Relaxed structures: Pmmn Cu3Ge(100) on Pm-3m Cu3Au(111)

2 cells of Cu3Ge(100) on 2 of Cu3Au(111), with [010] along [10-1]; the film is strained by +1.0% and +1.0% in the plane and −0.7% along its normal. The learned potential PET-MAD placed the film on the substrate, for up to three pairs of terminations. DFT then relaxed up to 6 Å on each side of the interface, with the rest of the substrate held and the rest of the film rigid, and the same atoms of each slab alone.

The interface (12 Au, 72 Cu and 12 Ge atoms), relaxed in r2SCAN+rVV10:
96
Lattice="5.2693 0 0 0 9.1267 0 0 0 38.4" pbc="T T F"
Au 2.637 1.525 7.601
Au 0.002 6.088 7.601
Cu 0.002 1.471 7.715
Cu 1.362 3.831 7.716
Cu 3.909 3.833 7.716
Cu 2.636 6.034 7.715
Cu 1.274 8.397 7.716
Cu 3.997 8.395 7.716
Cu 1.331 0.769 9.8
Cu 3.94 0.771 9.801
Au 0.002 3.044 9.817
Cu 2.636 3.032 9.799
Cu 1.305 5.335 9.801
Cu 3.965 5.333 9.8
Cu 0.001 7.595 9.799
Au 2.637 7.608 9.817
Au 0.001 0.002 11.935
Cu 2.635 0.004 11.937
Cu 1.32 2.282 11.938
Cu 3.948 2.281 11.936
Cu 0 4.567 11.937
Au 2.635 4.565 11.935
Cu 1.314 6.845 11.936
Cu 3.954 6.845 11.938
Cu 0 1.524 14.082
Au 2.635 1.517 14.074
Cu 1.316 3.799 14.079
Cu 3.954 3.798 14.079
Au 0 6.082 14.075
Cu 2.635 6.085 14.075
Cu 1.319 8.364 14.079
Cu 3.951 8.364 14.079
Cu 1.316 0.764 16.215
Cu 3.951 0.765 16.216
Cu 2.634 3.025 16.215
Au 0 3.052 16.24
Cu 1.311 5.328 16.215
Cu 3.957 5.328 16.215
Cu 0 7.608 16.215
Au 2.634 7.604 16.23
Au 2.634 4.542 18.322
Au -0.001 9.096 18.336
Cu 2.634 0.007 18.369
Cu 1.357 2.25 18.367
Cu 3.912 2.25 18.367
Cu 0 4.568 18.389
Cu 1.318 6.819 18.373
Cu 3.95 6.819 18.373
Cu 2.633 1.51 20.435
Ge 5.268 6.1 20.409
Ge 5.268 1.591 20.459
Cu 1.315 3.771 20.475
Cu 3.954 3.772 20.475
Cu 2.633 6.089 20.48
Cu 1.356 8.333 20.472
Cu 3.911 8.333 20.472
Cu 5.267 0.023 22.517
Cu 1.311 2.289 22.534
Cu 3.952 2.288 22.533
Ge 2.633 4.513 22.513
Cu 5.268 4.575 22.527
Cu 1.294 6.856 22.522
Cu 3.972 6.856 22.521
Ge 2.633 9.083 22.506
Cu 2.633 1.5 24.582
Ge 5.268 1.563 24.597
Cu 1.327 3.786 24.585
Cu 3.938 3.786 24.584
Cu 2.634 6.071 24.572
Ge 5.268 6.126 24.591
Cu 1.322 8.347 24.578
Cu 3.94 8.346 24.577
Ge 2.63 4.518 26.623
Ge 2.63 9.082 26.623
Cu 5.262 0.008 26.657
Cu 1.311 2.284 26.651
Cu 3.963 2.284 26.652
Cu 5.262 4.572 26.657
Cu 1.311 6.847 26.651
Cu 3.963 6.848 26.652
Cu 2.634 1.459 28.673
Ge 5.267 1.558 28.722
Cu 1.345 3.795 28.688
Cu 3.917 3.795 28.689
Cu 2.634 6.023 28.673
Ge 5.267 6.122 28.722
Cu 1.345 8.358 28.688
Cu 3.917 8.358 28.689
Cu 1.341 2.272 30.717
Cu 3.928 2.272 30.72
Cu 5.267 4.55 30.726
Cu 1.341 6.836 30.717
Cu 3.928 6.835 30.72
Cu 5.267 9.113 30.726
Ge 2.632 4.528 30.869
Ge 2.632 9.091 30.869

The strained slab of Pmmn Cu3Ge(100) alone (36 Cu and 12 Ge atoms), relaxed in r2SCAN+rVV10:
48
Lattice="5.2693 0 0 0 9.1267 0 0 0 24" pbc="T T F"
Ge 5.265 1.566 6.678
Ge 5.265 6.13 6.678
Cu 2.63 1.551 6.82
Cu 1.307 3.809 6.831
Cu 3.954 3.808 6.831
Cu 2.631 6.114 6.819
Cu 1.308 8.372 6.831
Cu 3.954 8.372 6.831
Ge 2.63 4.558 8.841
Ge 2.63 9.122 8.841
Cu 5.265 0.044 8.874
Cu 1.274 2.297 8.89
Cu 3.986 2.296 8.89
Cu 5.265 4.608 8.875
Cu 1.274 6.86 8.89
Cu 3.986 6.86 8.89
Cu 2.63 1.531 10.945
Cu 1.321 3.807 10.94
Cu 3.937 3.807 10.94
Cu 2.63 6.094 10.945
Cu 1.321 8.37 10.94
Cu 3.937 8.37 10.94
Ge 5.265 1.566 10.981
Ge 5.265 6.129 10.981
Cu 5.258 0.031 13.037
Cu 1.308 2.307 13.031
Cu 3.959 2.307 13.031
Ge 2.627 4.541 13.003
Cu 5.258 4.594 13.037
Cu 1.308 6.87 13.031
Cu 3.959 6.871 13.031
Ge 2.627 9.104 13.003
Cu 2.631 1.482 15.053
Ge 5.264 1.581 15.102
Cu 1.341 3.817 15.067
Cu 3.914 3.818 15.069
Cu 2.631 6.045 15.053
Ge 5.264 6.144 15.102
Cu 1.341 8.381 15.067
Cu 3.914 8.381 15.069
Cu 5.263 0.009 17.105
Cu 1.338 2.295 17.097
Cu 3.924 2.295 17.1
Cu 5.263 4.572 17.105
Cu 1.338 6.858 17.097
Cu 3.924 6.858 17.1
Ge 2.629 4.551 17.249
Ge 2.629 9.114 17.249
